Relaxed structures from a DFT study of Ti vacancy in TiSi2 (Cmcm)

They can include metastable forms and reference structures, such as a clean host or a free molecule. Learned potentials proposed many of the starting structures, and made any amorphous part.

A periodic cell (Si72Ti35), relaxed in r2SCAN:
107
Lattice="10.5808 0 0 0 0 10.6955 0 -13.514 0" pbc="T T T"
Si 1.764 -12.729 0.887
Si 5.288 -12.735 0.894
Si 8.82 -12.735 0.894
Si 3.529 -10.139 0.895
Si 7.054 -10.139 0.887
Si 10.579 -10.139 0.895
Ti 5.294 -8.158 0.901
Ti 8.813 -8.158 0.901
Ti 1.764 -8.146 0.877
Si 7.054 -5.986 0.89
Si 0.112 -5.875 0.95
Si 3.414 -5.875 0.95
Si 1.764 -3.484 0.927
Si 5.292 -3.388 0.895
Si 8.816 -3.388 0.895
Ti 0.007 -1.412 0.894
Ti 3.52 -1.412 0.894
Ti 7.054 -1.393 0.888
Ti 0.002 -12.13 2.673
Ti 3.525 -12.13 2.673
Ti 7.054 -12.13 2.673
Si 1.764 -10.121 2.673
Si 5.289 -10.135 2.673
Si 8.819 -10.135 2.673
Si 7.054 -7.564 2.673
Si 0.034 -7.471 2.673
Si 3.493 -7.471 2.673
Ti 5.281 -5.366 2.673
Ti 8.827 -5.366 2.673
Si 0.026 -3.443 2.673
Si 3.501 -3.443 2.673
Si 7.054 -3.376 2.673
Si 1.764 -0.786 2.673
Si 5.284 -0.813 2.673
Si 8.824 -0.813 2.673
Ti 5.294 -8.158 4.445
Ti 8.813 -8.158 4.445
Si 0.112 -5.875 4.397
Si 3.415 -5.875 4.397
Si 1.764 -3.484 4.419
Si 1.764 -12.729 4.459
Si 5.288 -12.735 4.452
Si 8.82 -12.735 4.452
Si 3.529 -10.139 4.451
Si 7.054 -10.139 4.459
Si 10.579 -10.139 4.451
Ti 1.764 -8.146 4.469
Si 7.054 -5.986 4.457
Si 5.292 -3.388 4.451
Si 8.815 -3.388 4.451
Ti 0.007 -1.412 4.452
Ti 3.52 -1.412 4.452
Ti 7.054 -1.393 4.458
Ti 0.001 -12.124 6.237
Ti 3.526 -12.124 6.237
Ti 7.054 -12.126 6.238
Si 1.764 -10.118 6.232
Si 5.288 -10.128 6.237
Si 8.819 -10.128 6.237
Si 7.054 -7.554 6.243
Si 3.533 -7.492 6.209
Si 10.575 -7.492 6.209
Ti 5.287 -5.374 6.23
Ti 8.82 -5.374 6.23
Si 0.004 -3.369 6.242
Si 3.523 -3.369 6.242
Si 7.054 -3.379 6.234
Si 1.764 -0.805 6.235
Si 5.288 -0.793 6.236
Si 8.82 -0.793 6.236
Ti 1.763 -5.354 6.265
Si 1.764 -12.734 8.021
Si 5.289 -12.726 8.021
Si 8.819 -12.726 8.021
Si 0.004 -10.134 8.021
Si 3.523 -10.134 8.021
Si 7.054 -10.143 8.021
Ti 5.286 -8.15 8.021
Ti 8.822 -8.15 8.021
Ti 1.764 -8.135 8.021
Si 3.542 -5.974 8.021
Si 7.054 -5.964 8.021
Si 10.565 -5.974 8.021
Si 1.764 -3.369 8.021
Si 5.286 -3.391 8.021
Si 8.822 -3.391 8.021
Ti 3.53 -1.388 8.021
Ti 7.054 -1.4 8.021
Ti 10.578 -1.388 8.021
Ti 0.001 -12.124 9.805
Ti 3.526 -12.124 9.805
Ti 7.054 -12.126 9.803
Si 1.764 -10.118 9.81
Si 5.288 -10.128 9.805
Si 8.819 -10.128 9.805
Si 7.054 -7.554 9.799
Si 3.533 -7.492 9.833
Si 10.575 -7.492 9.833
Ti 1.763 -5.354 9.777
Ti 5.287 -5.374 9.811
Ti 8.82 -5.374 9.811
Si 0.004 -3.369 9.8
Si 3.523 -3.369 9.8
Si 7.054 -3.379 9.808
Si 1.764 -0.804 9.807
Si 5.288 -0.793 9.806
Si 8.82 -0.793 9.806

A periodic cell (Si72Ti35), relaxed in r2SCAN:
107
Lattice="10.5808 0 0 0 0 10.6955 0 -13.514 0" pbc="T T T"
Si 0.251 -5.984 0.832
Si 1.711 -3.285 0.814
Si 1.764 -12.69 0.885
Si 5.29 -12.727 0.885
Si 8.802 -12.712 0.878
Si 10.574 -10.161 0.886
Si 3.531 -10.127 0.886
Si 7.049 -10.137 0.887
Ti 1.729 -8.227 0.873
Ti 8.813 -8.174 0.878
Ti 5.289 -8.133 0.891
Si 7.065 -5.986 0.889
Ti 2.971 -5.47 0.946
Si 5.269 -3.434 0.883
Si 8.796 -3.374 0.853
Ti 3.533 -1.367 0.888
Ti 7.053 -1.383 0.883
Ti 10.574 -1.354 0.858
Si 0.002 -7.631 2.646
Si 3.49 -7.38 2.597
Ti 8.884 -5.349 2.649
Si 3.55 -3.406 2.646
Ti 3.532 -12.126 2.67
Ti 7.044 -12.123 2.671
Ti 10.572 -12.128 2.671
Si 1.768 -10.139 2.675
Si 5.284 -10.115 2.665
Si 8.812 -10.138 2.669
Si 7.063 -7.546 2.678
Ti 5.34 -5.384 2.718
Si 7.051 -3.372 2.664
Si 10.451 -3.17 2.661
Si 1.758 -0.755 2.666
Si 5.297 -0.792 2.671
Si 8.806 -0.759 2.668
Si 1.369 -4.96 2.779
Ti 5.288 -8.145 4.444
Si 0.022 -6.099 4.445
Si 3.503 -5.981 4.436
Ti 3.528 -1.395 4.435
Si 1.767 -12.704 4.458
Si 5.286 -12.724 4.454
Si 8.808 -12.707 4.457
Si 0.003 -10.148 4.456
Si 3.532 -10.136 4.452
Si 7.046 -10.14 4.454
Ti 1.779 -8.175 4.482
Ti 8.82 -8.164 4.454
Si 7.087 -5.96 4.46
Si 5.296 -3.404 4.454
Si 8.811 -3.384 4.47
Si 1.769 -3.298 4.505
Ti 7.054 -1.394 4.457
Ti 10.57 -1.348 4.472
Ti 3.531 -12.12 6.236
Ti 7.048 -12.123 6.236
Ti 10.578 -12.123 6.239
Si 1.769 -10.125 6.244
Si 5.289 -10.114 6.24
Si 8.816 -10.133 6.24
Si 7.051 -7.55 6.237
Ti 1.782 -5.354 6.222
Ti 8.848 -5.378 6.239
Si 3.542 -3.375 6.244
Si 7.047 -3.379 6.245
Si 10.579 -3.366 6.234
Si 1.779 -0.784 6.239
Si 5.279 -0.793 6.236
Si 8.811 -0.778 6.24
Si 0.008 -7.538 6.293
Si 3.55 -7.49 6.266
Ti 5.3 -5.386 6.253
Si 1.768 -12.706 8.012
Si 5.283 -12.731 8.019
Si 8.809 -12.716 8.018
Si 0.001 -10.144 8.024
Si 3.532 -10.136 8.029
Si 7.045 -10.136 8.018
Ti 1.787 -8.155 8.023
Ti 8.803 -8.168 8.024
Ti 5.283 -8.144 8.042
Si 7.081 -5.969 8.018
Si 1.759 -3.445 8.041
Si 5.293 -3.397 8.028
Si 8.809 -3.381 8.018
Ti 0 -1.386 8.007
Ti 3.519 -1.413 8.032
Ti 7.048 -1.392 8.013
Si 0.13 -5.903 8.092
Si 3.425 -5.912 8.096
Ti 3.533 -12.129 9.801
Ti 7.045 -12.124 9.796
Ti 10.574 -12.133 9.794
Si 1.769 -10.14 9.796
Si 5.285 -10.118 9.808
Si 8.814 -10.139 9.797
Si 7.056 -7.556 9.801
Si 0.012 -7.539 9.77
Ti 5.324 -5.382 9.765
Ti 8.858 -5.371 9.809
Si 3.508 -3.451 9.819
Si 7.042 -3.383 9.795
Si 10.577 -3.405 9.763
Si 1.766 -0.759 9.793
Si 5.289 -0.8 9.799
Si 8.81 -0.795 9.79
Si 3.495 -7.366 9.893

A periodic cell (Si72Ti35), relaxed in r2SCAN:
107
Lattice="10.5808 0 0 0 0 10.6955 0 -13.514 0" pbc="T T T"
Si 1.766 -12.712 0.885
Si 5.293 -12.716 0.881
Si 8.818 -12.725 0.89
Si 3.528 -10.137 0.899
Si 7.053 -10.145 0.893
Si 10.576 -10.141 0.894
Ti 1.75 -8.18 0.899
Ti 5.306 -8.171 0.886
Ti 8.801 -8.173 0.891
Si 5.269 -3.48 0.905
Si 1.779 -3.414 0.86
Si 8.814 -3.383 0.879
Ti 0.017 -1.399 0.89
Ti 3.528 -1.369 0.872
Ti 7.041 -1.409 0.886
Si 0.183 -5.941 0.987
Si 6.886 -5.905 0.959
Ti 3.397 -5.519 1.371
Ti 8.8 -5.371 2.632
Ti 3.535 -12.133 2.673
Ti 7.059 -12.142 2.669
Ti 10.576 -12.136 2.671
Si 1.769 -10.154 2.682
Si 8.811 -10.15 2.667
Si 5.294 -10.145 2.675
Si 3.556 -7.679 2.671
Si 10.57 -7.638 2.651
Si 7.022 -7.51 2.674
Si 7.034 -3.418 2.665
Si 3.59 -3.324 2.68
Si 10.562 -3.349 2.666
Si 1.767 -0.761 2.674
Si 5.305 -0.768 2.667
Si 8.812 -0.808 2.661
Si 1.76 -5.103 3.226
Si 3.748 -5.986 4.273
Ti 8.811 -8.181 4.447
Si 10.526 -6.095 4.437
Si 6.946 -5.915 4.388
Si 5.327 -3.446 4.433
Si 8.818 -3.388 4.436
Ti 3.56 -1.379 4.442
Si 1.768 -12.69 4.456
Si 5.3 -12.713 4.462
Si 8.813 -12.729 4.452
Si 3.532 -10.169 4.468
Si 7.059 -10.16 4.459
Si 10.575 -10.159 4.46
Ti 1.771 -8.218 4.482
Ti 5.305 -8.197 4.488
Ti 7.059 -1.39 4.451
Ti 10.566 -1.359 4.456
Si 1.769 -3.189 4.556
Ti 1.789 -5.352 6.138
Ti 3.535 -12.127 6.249
Ti 7.06 -12.124 6.248
Ti 10.578 -12.124 6.247
Si 3.53 -7.51 6.213
Si 7.063 -7.5 6.228
Ti 5.293 -5.352 6.233
Ti 8.811 -5.369 6.211
Si 3.567 -3.352 6.249
Si 7.059 -3.356 6.237
Si 10.561 -3.371 6.232
Si 1.771 -0.754 6.232
Si 5.304 -0.79 6.236
Si 8.813 -0.783 6.237
Si 1.765 -10.13 6.251
Si 5.295 -10.125 6.254
Si 8.816 -10.132 6.25
Si 0.004 -7.597 6.261
Si 1.766 -12.705 8.026
Si 5.295 -12.723 8.023
Si 8.819 -12.722 8.025
Si 0.004 -10.133 8.032
Si 3.53 -10.121 8.038
Si 7.049 -10.129 8.03
Ti 1.78 -8.134 8.05
Ti 5.28 -8.127 8.042
Ti 8.814 -8.149 8.034
Si 3.519 -5.982 7.988
Si 10.572 -5.958 7.983
Si 7.073 -5.949 8.013
Si 1.77 -3.364 7.996
Si 5.3 -3.362 8.025
Si 8.81 -3.393 8.026
Ti 0 -1.388 8.007
Ti 3.53 -1.368 8.01
Ti 7.061 -1.385 8.021
Ti 1.722 -5.351 9.712
Ti 5.31 -5.349 9.731
Ti 0.002 -12.125 9.806
Ti 3.531 -12.122 9.805
Ti 7.055 -12.128 9.803
Si 1.768 -10.12 9.812
Si 5.289 -10.115 9.811
Si 8.815 -10.127 9.807
Si 7.052 -7.482 9.824
Si 10.576 -7.48 9.824
Ti 8.824 -5.376 9.826
Si -0.001 -3.37 9.787
Si 3.529 -3.384 9.808
Si 7.054 -3.376 9.799
Si 1.764 -0.785 9.793
Si 5.291 -0.794 9.798
Si 8.823 -0.794 9.808
Si 3.522 -7.265 9.965

A periodic cell (Si72Ti35), relaxed in r2SCAN:
107
Lattice="10.5808 0 0 0 0 10.6955 0 -13.514 0" pbc="T T T"
Si 1.764 -12.711 0.881
Si 5.291 -12.711 0.881
Si 8.818 -12.721 0.888
Si 0.004 -10.141 0.892
Si 3.528 -10.142 0.904
Si 7.051 -10.141 0.892
Ti 1.765 -8.181 0.901
Ti 5.291 -8.181 0.901
Ti 8.818 -8.176 0.878
Si 1.776 -3.436 0.9
Si 5.279 -3.436 0.899
Si 8.818 -3.36 0.884
Ti 0.011 -1.387 0.882
Ti 3.528 -1.354 0.866
Ti 7.045 -1.387 0.882
Si 0.216 -5.889 1.004
Si 6.84 -5.89 1.003
Ti 3.528 -5.51 1.372
Si 7.057 -7.589 2.643
Si 10.579 -7.589 2.643
Ti 8.818 -5.362 2.617
Ti 3.528 -12.14 2.676
Ti 7.061 -12.141 2.669
Ti 10.575 -12.141 2.669
Si 1.767 -10.152 2.682
Si 5.288 -10.152 2.682
Si 8.818 -10.15 2.663
Si 0.015 -3.399 2.653
Si 7.04 -3.399 2.653
Si 3.528 -3.342 2.662
Si 1.758 -0.772 2.665
Si 5.297 -0.772 2.665
Si 8.818 -0.817 2.658
Si 3.528 -7.639 2.782
Si 2.291 -5.658 3.627
Si 4.763 -5.658 3.629
Si 8.818 -12.737 4.448
Ti 8.818 -8.169 4.443
Si 7.071 -6.002 4.402
Si 10.565 -6.002 4.402
Si 8.818 -3.385 4.427
Ti 3.528 -1.423 4.428
Ti 7.061 -1.382 4.448
Ti 10.576 -1.382 4.448
Si 1.762 -12.711 4.457
Si 5.293 -12.711 4.457
Si 3.528 -10.172 4.472
Si 7.067 -10.168 4.459
Si 10.569 -10.168 4.459
Ti 1.726 -8.215 4.492
Ti 5.329 -8.215 4.492
Si 1.746 -3.363 4.46
Si 5.309 -3.363 4.46
Si 3.528 -7.353 6.086
Ti 3.528 -12.139 6.242
Ti 7.058 -12.123 6.244
Ti 10.578 -12.123 6.244
Ti 1.744 -5.355 6.219
Ti 5.312 -5.355 6.22
Ti 8.818 -5.365 6.224
Si 7.061 -3.365 6.228
Si 10.575 -3.365 6.228
Si 1.765 -0.785 6.228
Si 5.291 -0.785 6.228
Si 8.818 -0.787 6.233
Si 1.77 -10.126 6.258
Si 5.285 -10.126 6.258
Si 8.818 -10.131 6.253
Si 7.068 -7.54 6.254
Si 10.568 -7.54 6.254
Si 3.528 -3.369 6.251
Si 1.765 -12.716 8.018
Si 5.29 -12.716 8.018
Si 8.818 -12.719 8.02
Si 0.008 -10.126 8.033
Si 3.528 -10.114 8.032
Si 7.047 -10.126 8.032
Ti 1.79 -8.124 8.032
Ti 5.265 -8.124 8.032
Ti 8.818 -8.143 8.043
Si 3.528 -6.008 7.977
Si 7.074 -5.945 8.012
Si 10.562 -5.945 8.012
Si 1.765 -3.361 8.015
Si 5.291 -3.361 8.015
Si 8.818 -3.392 8.027
Ti 3.528 -1.369 8.01
Ti 7.057 -1.385 8.012
Ti 10.579 -1.385 8.012
Ti 1.74 -5.347 9.727
Ti 5.315 -5.347 9.727
Ti 0.002 -12.124 9.8
Ti 3.528 -12.12 9.801
Ti 7.054 -12.124 9.8
Si 1.769 -10.108 9.811
Si 5.286 -10.109 9.811
Si 8.818 -10.125 9.805
Si 0.012 -7.467 9.836
Si 7.043 -7.467 9.836
Ti 8.818 -5.369 9.845
Si 0.003 -3.366 9.795
Si 3.528 -3.379 9.82
Si 7.053 -3.366 9.795
Si 1.763 -0.783 9.792
Si 5.292 -0.783 9.792
Si 8.818 -0.785 9.802
Si 3.528 -7.268 9.967

A periodic cell (Si72Ti35), relaxed in r2SCAN:
107
Lattice="10.5808 0 0 0 0 10.6955 0 -13.514 0" pbc="T T T"
Ti 2.977 -5.471 0.85
Si 1.769 -12.69 0.911
Si 5.295 -12.727 0.911
Si 8.807 -12.712 0.919
Si 10.579 -10.161 0.91
Si 3.536 -10.127 0.91
Si 7.054 -10.137 0.909
Ti 1.734 -8.227 0.923
Ti 8.818 -8.174 0.918
Ti 5.294 -8.133 0.905
Si 7.07 -5.986 0.907
Si 5.274 -3.435 0.914
Si 8.801 -3.374 0.943
Ti 3.538 -1.367 0.908
Ti 7.058 -1.383 0.913
Ti 10.579 -1.355 0.938
Si 0.258 -5.982 0.964
Si 1.716 -3.286 0.982
Si 3.5 -7.366 2.599
Ti 3.537 -12.13 2.691
Ti 7.049 -12.124 2.695
Ti 10.579 -12.133 2.697
Si 1.774 -10.14 2.695
Si 5.29 -10.118 2.684
Si 8.819 -10.139 2.694
Si 7.061 -7.556 2.691
Si 0.017 -7.538 2.721
Ti 5.329 -5.382 2.727
Ti 8.863 -5.371 2.683
Si 3.513 -3.452 2.672
Si 0.001 -3.404 2.729
Si 7.047 -3.383 2.697
Si 1.77 -0.759 2.698
Si 5.294 -0.8 2.693
Si 8.815 -0.795 2.702
Ti 5.288 -8.144 4.45
Si 0.136 -5.903 4.4
Si 3.429 -5.912 4.396
Si 1.773 -12.706 4.48
Si 5.288 -12.732 4.473
Si 8.815 -12.716 4.474
Si 0.006 -10.144 4.468
Si 3.537 -10.136 4.463
Si 7.05 -10.136 4.473
Ti 1.792 -8.155 4.468
Ti 8.809 -8.168 4.468
Si 7.086 -5.969 4.473
Si 1.764 -3.446 4.45
Si 5.298 -3.397 4.464
Si 8.814 -3.381 4.474
Ti 0.005 -1.386 4.484
Ti 3.523 -1.413 4.459
Ti 7.053 -1.392 4.478
Si 1.774 -10.125 6.248
Si 0.013 -7.538 6.198
Si 3.554 -7.49 6.226
Ti 5.304 -5.386 6.239
Si 3.547 -3.375 6.248
Si 7.051 -3.379 6.247
Ti 0.002 -12.123 6.253
Ti 3.536 -12.12 6.256
Ti 7.053 -12.123 6.256
Si 5.294 -10.114 6.252
Si 8.821 -10.133 6.251
Si 7.056 -7.55 6.254
Ti 1.787 -5.353 6.271
Ti 8.853 -5.378 6.253
Si 0.003 -3.365 6.258
Si 1.784 -0.783 6.253
Si 5.284 -0.793 6.256
Si 8.816 -0.778 6.252
Si 1.772 -12.703 8.034
Si 5.291 -12.724 8.037
Si 8.813 -12.707 8.034
Si 0.008 -10.148 8.036
Si 3.537 -10.137 8.04
Si 7.051 -10.14 8.038
Ti 1.784 -8.176 8.01
Ti 8.825 -8.164 8.037
Ti 5.293 -8.146 8.047
Si 0.025 -6.1 8.046
Si 7.092 -5.96 8.031
Si 5.301 -3.404 8.037
Si 8.816 -3.384 8.021
Si 1.774 -3.296 7.986
Ti 7.059 -1.394 8.035
Ti 10.575 -1.348 8.02
Si 3.508 -5.983 8.056
Ti 3.533 -1.395 8.057
Si 1.377 -4.961 9.709
Ti 3.537 -12.126 9.822
Ti 7.049 -12.123 9.82
Ti 10.577 -12.128 9.82
Si 1.773 -10.139 9.817
Si 5.29 -10.116 9.827
Si 8.817 -10.139 9.822
Si 0.007 -7.63 9.846
Si 7.068 -7.546 9.814
Ti 5.346 -5.385 9.774
Ti 8.889 -5.349 9.842
Si 3.555 -3.405 9.846
Si 7.056 -3.372 9.828
Si 10.457 -3.171 9.83
Si 1.763 -0.756 9.826
Si 5.302 -0.792 9.821
Si 8.81 -0.759 9.824
Si 3.495 -7.381 9.895
